Relaxed structures: amorphous Hf35Zr29Al20Nb16 oxide

A learned potential made each cell by melting and quenching, and DFT then relaxed it at 0 K.

A cell of the glass, with its volume free (Al7Hf12Nb5O67Zr10), relaxed in r2SCAN+rVV10:
101
Lattice="10.8849 0 0 0 10.8849 0 0 0 10.8849" pbc="T T T"
O 6.763 9.96 0.202
O 8.802 1.313 0.287
O 0.803 2.895 0.28
O 2.856 10.783 0.568
O 5.593 1.797 0.65
O 4.77 6.073 0.846
Hf 4.839 3.894 0.987
O 3.325 2.464 1.142
O 7.481 7.327 1.147
Zr 7.232 0.735 1.274
O 0.962 8.244 1.32
O 1.076 5.258 1.413
O 0.484 10.798 1.522
Al 1.977 3.58 1.57
Hf 10.064 9.314 1.619
Hf 3.064 6.748 1.708
O 9.331 5.321 1.809
Al 2.09 9.753 1.813
O 6.42 4.296 2.098
O 3.511 8.677 2.073
O 3.327 4.608 2.382
O 8.346 9.991 2.509
Hf 7.518 5.794 2.555
O 1.13 2.9 2.976
Zr 0.005 6.169 3.012
O 6.916 1.393 3.163
O 9.761 7.955 3.269
O 1.888 6.691 3.489
O 4.416 6.82 3.469
O 2.096 9.994 3.609
O 7.086 7.464 3.914
Al 8.217 8.826 3.867
O 5.12 10.231 3.988
Hf 3.839 8.735 4.084
O 4.518 2.502 4.28
Zr 3.342 5.303 4.313
O 10.753 0.706 4.529
Nb 5.665 1.073 4.475
O 10.626 4.886 4.479
O 7.748 5.122 4.506
Nb 0.561 2.625 4.678
O 9.341 2.58 4.706
O 2.184 3.91 5.271
O 8.257 9.847 5.371
Zr 1.395 10.562 5.444
O 4.891 4.86 5.502
O 2.032 1.514 5.639
Hf 6.362 6.302 5.591
O 4.906 7.817 5.719
O 2.679 8.973 5.846
Hf 9.069 0.904 5.896
O 7.001 1.183 5.868
Hf 9.078 4.241 5.865
O 2.386 6.306 5.991
Zr 3.836 2.863 6.263
O 4.527 0.974 6.388
O 0.093 3.3 6.48
O 7.735 7.614 6.538
O 10.646 10.498 6.766
O 7.55 5.243 7.036
Nb 3.457 7.519 7.038
Al 7.51 9.364 6.973
Zr 1.244 4.906 7.097
O 10.096 5.675 7.064
O 8.633 2.756 7.266
O 5.525 3.07 7.484
O 5.941 9.817 7.553
Hf 6.033 1.046 7.808
O 2.788 3.732 7.808
O 4.882 6.399 7.791
O 8.316 0.236 7.851
Nb 8.884 6.886 7.948
O 10.573 7.997 8.114
O 2.252 6.479 8.441
O 3.338 8.807 8.429
Zr 6.899 4.11 8.644
O 8.226 8.777 8.555
Zr 10.053 9.925 8.641
Al 4.864 9.484 8.955
O 0.655 4.279 9.058
O 10.664 1.011 9.159
Hf 8.941 2.012 9.253
O 6.949 2.111 9.274
O 4.836 0.293 9.406
O 7.849 6.396 9.384
Al 2.17 3.429 9.475
O 2.65 1.73 9.648
Hf 4.209 6.144 9.745
O 8.799 3.926 9.803
Zr 1.164 7.749 9.799
O 5.575 8.059 9.79
O 0.891 9.765 9.759
O 5.593 4.543 9.994
O 10.542 6.52 10.219
O 3.107 4.527 10.486
Nb 7.363 8.301 10.515
Hf 1.133 0.841 10.679
O 2.899 7.383 10.69
O 9.302 9.099 10.711
Al 4 1.151 10.845
Zr 10.44 4.687 10.836

A cell of the glass, with its volume free (Al6Hf12Nb6O68Zr10), relaxed in r2SCAN+rVV10:
102
Lattice="10.6482 0 0 0 10.6482 0 0 0 10.6482" pbc="T T T"
Hf 2.5 7.92 0.137
O 7.449 3.33 0.51
Zr 5.365 10.386 0.486
O 4.18 1.999 0.612
Zr 2.276 0.782 0.8
Zr 8.474 1.314 0.818
O 1.457 4.084 0.92
O 7.13 5.995 1.001
Al 5.73 2.811 1.056
O 1.524 9.511 1.132
O 0.145 1.176 1.21
O 6.536 9.007 1.253
O 1.299 6.694 1.4
O 3.905 7.762 1.448
O 9.882 4.799 1.604
Zr 10.235 9.48 1.649
O 6.42 1.301 1.873
O 3.654 4.607 1.916
O 9.034 7.881 1.925
O 3.899 10.469 1.926
Nb 7.236 7.48 2.136
Al 2.084 5.401 2.246
Hf 8.05 4.499 2.296
O 8.927 2.583 2.388
Hf 0.32 2.904 2.365
O 8.666 10.611 2.399
O 2.145 1.746 2.607
O 6.052 3.703 2.651
Al 3.938 7.866 3.179
O 7.733 6.183 3.528
O 1.316 4.451 3.559
O 2.995 6.375 3.611
O 5.682 8.104 3.557
Hf 3.592 0.557 3.715
Nb 4.35 4.423 3.684
O 4.339 2.416 3.848
O 0.026 9.98 3.846
Zr 6.476 2.046 3.979
Al 9.032 10.583 4.11
O 3.18 9.106 4.245
O 5.575 0.213 4.342
O 5.449 5.701 4.29
O 0.006 2.418 4.394
O 8.048 3.797 4.352
O 8.241 1.28 4.94
O 0.504 7.557 4.934
O 8.18 9.228 4.851
O 2.079 0.751 5.047
Al 9.176 2.775 5.242
Hf 1.637 5.918 5.198
O 3.24 4.363 5.28
Hf 6.182 9.092 5.258
Zr 1.802 2.852 5.43
Zr 1.39 9.503 5.354
Zr 7.052 5.276 5.541
O 5.943 3.33 5.58
O 9.146 5.726 5.758
O 7.167 7.36 5.997
Hf 9.314 7.757 5.994
O 0.735 4.476 6.214
O 3.525 2.286 6.688
O 10.551 9.366 6.717
O 2.617 6.586 6.791
O 5.175 5.378 6.913
O 5.005 8.07 6.934
O 6.013 10.313 6.9
O 9.208 3.147 6.996
Al 4.793 3.575 7.011
O 0.961 2.047 7.115
O 2.746 9.962 7.18
O 10.39 6.867 7.587
Nb 9.775 5.122 7.693
O 7.637 5.48 7.703
O 8.627 0.625 7.884
Hf 6.692 7.487 8.027
O 8.448 8.405 7.971
Hf 2.55 1.184 8.064
Nb 3.799 6.102 8.142
Hf 6.613 1.119 8.184
O 6.226 3.072 8.194
Nb 4.361 9.477 8.198
Nb 10.04 1.732 8.305
O 3.632 4.156 8.4
O 4.591 0.79 8.591
O 0.615 0.256 8.833
Zr 10.143 9.105 8.843
O 0.479 4.484 8.866
O 3.414 7.894 8.913
O 5.641 6.32 9.264
O 5.911 9.069 9.277
Zr 6.919 4.708 9.625
O 8.994 5.446 9.654
O 2.192 2.121 9.796
O 9.481 2.379 9.889
O 2.692 5.847 9.952
O 0.412 7.734 9.978
O 6.866 0.844 10.118
O 3.415 9.971 10.102
Hf 3.234 3.827 10.429
O 9.33 10.003 10.533
O 5.221 4.14 10.593
Hf 0.196 5.581 10.6

A cell of the glass, with its volume free (Al7Hf12Nb5O67Zr10), relaxed in r2SCAN+rVV10:
101
Lattice="10.7327 0 0 0 10.7327 0 0 0 10.7327" pbc="T T T"
Al 9.111 10.667 0.005
O 1.078 5.893 0.438
O 9.174 6.558 0.466
O 8.578 9.089 0.468
Nb 0.926 3.958 0.706
O 3.918 8.113 0.727
O 0.961 9.565 0.7
Hf 1.297 0.81 1.062
O 3.12 1.776 1.117
O 5.489 10.561 1.107
O 9.888 0.737 1.344
O 9.781 3.99 1.288
Nb 2.959 6.436 1.344
O 7.402 2.989 1.376
O 6.941 7.107 1.497
Zr 7.975 5.103 1.551
Hf 5.596 8.656 1.814
Hf 5.624 1.719 1.944
O 2.368 4.544 1.948
Hf 8.781 7.979 2.157
O 0.852 2.483 2.295
Al 1.167 9.019 2.348
O 1.894 7.465 2.438
Hf 8.97 2.149 2.472
O 4.758 3.467 2.517
O 4.375 6.321 2.616
O 1.918 10.544 2.823
O 7.258 1.092 3.011
Zr 2.779 2.766 3.043
O 7.444 9.153 3.085
O 8.975 6.24 3.247
O 10.38 8.77 3.191
O 4.195 1.205 3.411
O 6.967 4.789 3.363
O 4.429 8.975 3.508
Hf 5.086 4.887 3.918
O 9.482 0.939 4.14
O 9.032 3.417 4.106
O 0.532 4.334 4.23
Al 7.942 10.518 4.193
O 3.115 4.264 4.482
Al 8.359 5.052 4.451
Zr 3.172 10.529 4.486
Al 4.396 7.787 4.834
O 1.876 1.948 4.9
Al 10.616 8.721 4.962
O 2.86 6.932 5.096
Hf 10.514 2.387 5.192
Nb 1.469 5.515 5.174
O 5.506 6.506 5.242
O 1.537 9.377 5.169
O 6.583 10.473 5.383
O 9.107 9.473 5.508
O 0.345 7.071 5.566
O 5.224 3.819 5.683
O 4.057 0.987 6.05
O 4.032 9.138 6.001
O 7.837 5.234 6.106
Zr 3.403 2.95 6.297
O 1.941 4.529 6.67
O 10.238 1.165 6.831
O 10.058 3.666 6.765
Zr 2.147 8.053 6.831
Nb 5.453 10.597 6.852
Zr 5.714 5.347 7.092
Zr 9.031 10.189 7.429
O 0.515 9.319 7.499
Al 8.599 4.437 7.556
O 3.826 6.606 7.609
O 7.167 0.374 7.829
O 2.174 2.343 7.991
O 6.884 3.937 8.036
O 4.215 3.967 7.991
O 1.281 6.617 8.094
O 5.409 9.248 8.157
O 4.72 0.878 8.524
Zr 0.059 2.383 8.453
O 8.342 8.717 8.521
Hf 2.601 5.051 8.649
O 8.876 5.919 8.568
O 6.117 6.636 8.704
O 2.758 8.795 8.725
O 8.989 3.097 9.03
O 0.589 4.376 9.245
O 10.166 0.167 9.28
Hf 4.485 7.735 9.32
Nb 1.082 9.567 9.326
Hf 10.565 6.257 9.52
Hf 3.422 2.02 9.729
O 0.005 8.18 9.793
Hf 6.085 10.683 9.773
O 2.2 0.376 9.922
Zr 7.172 3.11 9.886
Zr 7.687 7.344 9.852
O 3.472 6.161 10.16
O 7.725 0.923 10.337
O 2.747 3.802 10.272
O 6.083 8.668 10.384
O 5.421 2.079 10.533
O 0.636 2.276 10.474
O 7.082 5.013 10.525

A cell of the glass, with its volume free (Al7Hf12Nb5O67Zr10), relaxed in r2SCAN+rVV10:
101
Lattice="10.7345 0 0 0 10.7345 0 0 0 10.7345" pbc="T T T"
O 3.471 1.376 0.066
Nb 7.833 1.47 0.123
O 5.972 1.686 0.116
O 1.255 0.216 0.186
O 9.807 2.325 0.195
O 0.647 4.385 0.175
Hf 6.178 5.958 0.184
Zr 9.217 4.482 0.304
Al 7.365 8.982 0.407
O 10.1 6.376 0.822
Al 4.868 0.336 0.957
O 2.902 3.646 1.133
Zr 3.76 8.225 1.171
O 5.49 4.207 1.322
O 7.934 3.055 1.373
O 6.275 9.952 1.508
O 7.746 5.567 1.618
O 2.186 6.541 1.571
O 8.463 8.425 1.639
O 8.438 0.581 1.84
O 5.378 7.131 1.767
O 0.999 2.223 1.871
O 3.53 10.149 1.883
Hf 1.708 0.187 2.104
Hf 1.45 4.581 2.068
O 10.075 4.165 2.432
O 5.409 1.244 2.518
Hf 9.691 2.14 2.466
Zr 9.134 6.877 2.553
O 0.991 9.025 2.671
Zr 6.644 3.915 2.858
Nb 6.974 0.024 3.203
O 3.504 8.031 3.216
Al 1.782 7.537 3.349
O 0.102 0.572 3.381
O 0.508 6.223 3.426
O 2.796 1.279 3.638
O 7.797 2.296 3.728
O 5.984 5.523 3.932
Hf 5.343 7.429 3.917
O 6.704 8.998 3.893
O 1.651 3.9 4.03
Al 4.526 1.596 4.105
O 4.992 3.302 4.089
O 9.332 8.138 4.234
O 8.635 5.508 4.273
Hf 0.003 9.558 4.498
O 10.239 2.651 4.597
O 5.838 0.51 4.716
Hf 10.486 4.766 4.716
O 8.51 10.669 4.667
Nb 1.399 2.003 4.806
O 1.517 8.218 5.031
O 3.891 6.524 5.154
Hf 4.624 4.718 5.49
O 6.719 7.2 5.551
O 1.043 0.267 5.686
Hf 8.466 1.944 5.656
Al 7.677 5.646 5.83
Zr 8.044 8.671 5.766
O 4.003 1.69 5.901
O 4.618 9.199 6.002
O 8.542 3.929 6.317
O 0.46 5.602 6.323
O 1.535 2.721 6.443
Zr 3.07 8.056 6.467
O 10.07 9.189 6.479
Zr 5.423 0.169 6.722
O 6.785 1.89 6.725
O 6.236 4.865 6.651
O 8.718 6.738 6.875
O 9.525 1.002 7.071
O 3.492 4.333 7.059
O 7.298 9.996 7.273
Nb 0.349 10.468 7.561
Hf 3.179 2.315 7.668
O 1.955 9.369 7.83
Nb 10.243 6.123 7.906
O 3.646 6.929 7.869
Zr 6.975 3.513 8.07
O 4.09 0.469 8.193
Al 8.413 0.155 8.394
O 1.572 1.189 8.586
O 5.145 2.958 8.602
Al 3.225 5.339 8.554
O 1.512 5.817 8.839
O 9.604 4.765 8.949
O 8.025 1.859 8.989
O 9.999 10.256 8.987
O 10.418 7.531 9.093
O 2.705 3.488 9.311
Zr 2.797 10.274 9.603
O 7.275 4.512 9.872
O 4.449 5.352 9.935
O 7.766 10.379 10.094
O 6.822 7.628 10.203
Zr 1.376 2.4 10.541
Hf 1.018 6.808 10.458
O 2.259 8.392 10.46
O 4.524 9.651 10.464
Hf 4.444 3.267 10.606

A cell of the glass, with its volume free (Al6Hf11Nb6O64Zr9), relaxed in r2SCAN+rVV10:
96
Lattice="10.5305 0 0 0 10.5305 0 0 0 10.5305" pbc="T T T"
O 6.983 6.954 0.126
O 8.241 4.442 0.171
O 1.04 8.541 0.21
O 4.861 9.202 0.45
O 3.8 1.003 0.842
Nb 5.231 7.357 0.815
O 9.57 6.751 0.958
Al 2.56 2.293 1.13
Hf 9.451 2.86 1.137
O 4.686 5.298 1.11
Hf 9.927 8.797 1.165
O 3.241 7.394 1.543
O 6.857 10.526 1.535
O 0.877 1.984 1.632
Al 5.075 0.023 1.729
O 7.411 2.586 1.772
Zr 5.623 3.439 1.935
O 0.928 4.847 1.969
O 9.249 0.911 2.219
Zr 2.782 5.357 2.189
O 3.477 3.328 2.296
O 5.812 7.313 2.535
O 0.95 9.625 2.489
O 9.173 4.169 2.726
Al 7.424 1.156 2.902
O 5.428 1.468 2.915
Nb 2.512 8.606 2.864
O 4.009 9.773 2.915
Hf 10.04 6.003 3
O 9.341 8.13 3.034
O 1.439 6.911 3.28
Nb 0.384 0.905 3.391
O 6.296 4.594 3.468
O 2.213 1.086 3.809
O 3.77 5.912 3.889
Al 7.983 4.15 4.075
O 7.636 2.425 4.245
O 7.515 0.082 4.349
O 8.327 5.968 4.298
Zr 4.092 1.096 4.421
O 10.436 2.384 4.436
Hf 5.789 6.406 4.439
O 2.732 8.437 4.716
Hf 8.42 8.853 4.686
O 10 10.434 4.768
O 0.21 5.565 5.027
O 6.645 8.101 4.951
Zr 2.188 6.335 5.261
O 2.343 4.255 5.438
Zr 8.607 1.476 5.709
O 4.481 2.542 5.654
O 4.81 10.267 5.67
O 8.893 3.865 5.775
Hf 0.456 3.609 5.957
O 4.379 6.907 6.142
O 6.727 5.713 6.192
O 9.311 7.855 6.254
O 2.259 0.062 6.444
Zr 8.777 5.839 6.47
Al 3.354 3.384 6.633
Zr 3.559 8.865 6.644
O 8.036 10.161 6.862
O 1.934 7.397 6.977
O 10.197 1.762 7.05
Zr 6.006 0.367 7.295
O 7.221 2.085 7.303
O 1.858 2.706 7.403
O 0.392 4.909 7.532
Hf 5.729 6.755 7.694
O 5.373 8.844 7.689
Nb 1.162 0.692 7.75
O 3.422 4.567 7.905
O 4.308 1.168 8.015
Hf 8.939 8.827 8.052
O 0.274 9.536 8.128
O 7.653 7.212 8.214
O 8.55 4.82 8.331
O 6.042 4.806 8.476
O 2.965 9.027 8.679
O 9.971 7.14 8.924
Hf 7.367 3.283 8.992
Nb 1.411 4.179 8.979
Hf 1.434 7.683 8.978
O 6.212 0.238 9.352
O 1.964 0.859 9.409
O 4.616 6.718 9.456
Hf 3.929 0.04 9.568
Zr 4.425 4.623 9.65
O 1.927 5.854 9.729
Nb 8.516 6.129 9.913
O 0.075 3.507 9.997
O 8.423 1.811 10.076
O 8.725 9.483 10.158
O 2.79 3.375 10.253
O 5.729 3.169 10.352
Al 7.562 0.298 10.466

A cell of the glass, with its volume free (Al7Hf12Nb5O67Zr10), relaxed in r2SCAN+rVV10:
101
Lattice="10.5562 0 0 0 10.5562 0 0 0 10.5562" pbc="T T T"
O 1.384 9.397 0.016
Al 0.134 2.25 0.129
O 3.764 8.304 0.412
O 10.175 7.395 0.565
O 6.079 9.613 0.633
O 4.421 2.917 0.722
O 5.643 5.774 0.829
O 3.943 0.505 0.918
Zr 7.499 3.802 0.878
O 8.569 9.972 0.918
O 6.766 1.771 0.957
O 8.545 5.489 1.131
O 1.521 2.089 1.195
O 9.315 2.626 1.187
Hf 1.951 0.111 1.527
Al 4.538 9.431 1.691
O 0.609 4.67 1.958
O 3.475 4.851 2.081
O 5.61 7.911 2.217
Hf 5.244 1.938 2.33
Zr 10.164 6.33 2.293
O 0.239 0.105 2.425
Hf 7.335 9.267 2.419
O 6.253 3.797 2.599
Zr 2.023 3.62 2.847
Zr 5.029 5.89 2.786
O 8.514 7.727 2.945
O 3.097 9.463 2.862
Hf 9.602 1.612 2.99
O 1.283 7.462 2.999
O 5.392 10.441 3.012
O 7.776 0.66 3.093
O 3.368 1.804 3.276
O 0.416 2.669 4.017
O 6.549 5.833 4.12
O 3.702 6.852 4.091
O 9.614 5.786 4.212
Nb 2.26 8.246 4.29
O 5.905 1.892 4.432
O 8.48 2.936 4.363
O 1.682 4.707 4.615
O 7.303 9.203 4.578
O 9.518 0.317 4.698
Zr 4.123 0.38 4.686
Hf 6.724 3.888 4.78
O 4.422 4.219 4.771
O 2.03 10.39 4.847
Zr 7.991 7.029 4.862
Nb 7.365 0.464 5.063
Al 3.085 5.566 5.236
O 0.483 8.479 5.205
Hf 10.146 4.166 5.313
Nb 0.395 10.374 5.739
O 4.035 9.166 5.802
O 8.108 4.996 5.984
O 2.331 7.147 6.049
O 5.854 0.199 6.2
O 6.427 7.425 6.447
O 3.618 1.498 6.477
O 8.91 7.922 6.46
O 8.372 0.718 6.707
O 6.293 3.395 6.779
Hf 4.27 3.471 6.797
O 4.041 5.513 6.787
O 0.163 5.571 6.822
O 0.72 1.386 6.852
O 9.47 3.113 7.101
Hf 0.407 7.538 7.105
Zr 4.448 7.425 7.167
O 2.18 3.689 7.281
O 0.217 9.63 7.51
Zr 4.401 10.452 7.731
Al 1.935 2.07 7.931
Zr 7.875 4.181 7.987
Nb 7.649 7.973 7.965
Nb 9.517 1.335 8.058
O 3.276 8.871 8.269
O 7.541 6.163 8.408
O 5.83 8.725 8.489
Zr 0.995 4.849 8.649
O 9.583 7.61 8.749
O 4.274 3.23 8.811
O 1.524 7.03 8.784
O 8.36 9.894 8.783
O 2.91 0.989 8.923
O 8.167 2.149 9.091
O 0.659 2.76 9.086
O 4.581 6.489 9.111
O 5.494 0.84 9.155
O 9.58 4.88 9.335
O 6.661 4.125 9.71
Al 2.482 8.235 9.729
O 10.238 0.699 9.842
Al 4.154 1.708 10.008
Hf 7.207 0.411 10.142
O 2.331 4.858 10.073
Al 8.946 6.402 10.109
O 7.676 7.736 10.225
Hf 9.874 9.173 10.154
Hf 4.255 4.688 10.253
Hf 5.669 7.6 10.458
